Relaxed surfaces of PrSb3S6 (P21/m)

Miller indices refer to the conventional cell with roughly a = 11.7 Å, b = 3.9 Å, c = 11.9 Å, beta = 103.5°. A slab's termination, or an adsorbate's site, needn't be the most stable one. Unless it was free, the lattice is the bulk crystal's, which may come from another functional.

A (001) slab (2 Pr, 12 S and 6 Sb atoms), relaxed in r2SCAN+rVV10:
20
Lattice="3.8816 0 0 0 11.3932 0 0 0 28.2972" pbc="T T F"
S 0.97 8.096 7.666
S 2.911 10.816 9.061
Sb 2.911 8.317 9.232
Sb 0.97 0.174 10.732
S 0.97 3.579 11.665
S 0.97 9.341 11.697
Sb 2.911 5.135 12.248
S 2.911 0.684 12.788
S 0.97 7.099 13.765
Pr 2.911 9.332 13.887
Pr 0.97 2.061 14.411
S 2.911 4.295 14.533
S 0.97 10.709 15.509
Sb 0.97 6.258 16.049
S 2.911 2.052 16.6
S 2.911 7.814 16.633
Sb 2.911 11.219 17.565
Sb 0.97 3.076 19.065
S 0.97 0.577 19.236
S 2.911 3.297 20.631

A (10-1) slab (4 Pr, 24 S and 12 Sb atoms), relaxed in r2SCAN+rVV10:
40
Lattice="3.8816 0 0 0 14.8316 0 0 0 34.5878" pbc="T T F"
Sb 0.97 9.355 7.886
S 2.911 7.86 8.526
S 0.97 10.616 9.888
S 0.97 3.276 10.06
Sb 2.911 5.016 10.567
S 2.911 0.505 11.247
S 0.97 6.965 11.493
Pr 2.911 9.095 11.508
Sb 0.97 1.839 12.175
S 2.911 4.342 12.896
S 0.97 10.747 12.979
Sb 2.911 13.125 13.555
Pr 0.97 6.032 14.323
S 2.911 8.182 14.309
S 0.97 14.505 14.435
Sb 0.97 10.037 15.33
S 2.911 11.831 15.751
S 2.911 4.53 15.939
Sb 0.97 2.114 16.543
S 0.97 7.194 17.162
S 2.911 0.716 17.426
Sb 2.911 5.796 18.045
S 0.97 3.38 18.649
S 0.97 10.911 18.837
Sb 2.911 12.705 19.258
S 2.911 8.237 20.153
Pr 2.911 1.878 20.265
S 0.97 14.56 20.278
Sb 0.97 9.617 21.033
S 2.911 11.995 21.609
S 0.97 3.568 21.692
Sb 2.911 6.072 22.413
S 2.911 0.945 23.095
Pr 0.97 13.647 23.08
S 0.97 7.405 23.341
Sb 0.97 2.894 24.021
S 2.911 4.634 24.528
S 2.911 12.126 24.7
S 0.97 0.05 26.062
Sb 2.911 13.387 26.701

A (10-2) slab (4 Pr, 24 S and 12 Sb atoms), relaxed in r2SCAN+rVV10:
40
Lattice="3.8816 0 0 0 23.7671 0 0 0 29.5067" pbc="T T F"
S 0.97 10.813 7.875
S 2.911 7.755 7.994
Sb 0.97 17.268 7.999
S 2.911 15.643 8.068
Sb 2.911 12.282 8.977
Sb 0.97 8.721 9.249
S 0.97 17.731 10.319
S 0.97 13.745 10.503
S 2.911 10.805 10.892
Pr 2.911 15.742 11.298
Pr 0.97 11.874 12.816
S 0.97 16.755 13.24
S 0.97 0.84 13.259
Sb 0.97 7.399 13.333
S 2.911 21.619 13.402
S 2.911 5.752 13.55
S 2.911 13.847 13.566
S 2.911 9.845 13.764
Sb 2.911 2.291 14.327
Sb 2.911 18.821 14.746
Sb 0.97 22.52 14.76
Sb 0.97 15.283 15.18
S 0.97 7.73 15.743
S 0.97 3.728 15.941
S 0.97 11.823 15.956
S 0.97 19.722 16.105
Sb 2.911 10.175 16.174
S 2.911 16.734 16.248
S 2.911 0.82 16.267
Pr 2.911 5.7 16.691
Pr 0.97 1.832 18.209
S 0.97 6.769 18.615
S 2.911 3.829 19.003
S 2.911 23.61 19.188
Sb 2.911 8.854 20.258
Sb 0.97 5.292 20.53
S 0.97 1.931 21.439
Sb 2.911 0.307 21.508
S 0.97 9.82 21.513
S 2.911 6.761 21.632

A (100) slab (2 Pr, 12 S and 6 Sb atoms), relaxed in r2SCAN+rVV10:
20
Lattice="3.8816 0 0 0 11.6058 0 0 0 24.9487" pbc="T T F"
Sb 0.97 8.897 7.87
S 0.97 5.703 8.086
S 0.97 11.284 8.193
Sb 2.911 4.217 8.719
S 2.911 8.539 9.443
S 0.97 2.129 10.084
Pr 2.911 11.541 10.335
S 2.911 4.95 11.099
S 0.97 10.144 12.029
Sb 0.97 3.392 12.167
Sb 2.911 8.214 12.782
S 2.911 1.462 12.92
S 0.97 6.656 13.85
Pr 0.97 0.065 14.614
S 2.911 9.477 14.865
S 0.97 3.066 15.506
Sb 0.97 7.389 16.229
S 2.911 0.321 16.756
S 2.911 5.903 16.862
Sb 2.911 2.709 17.078
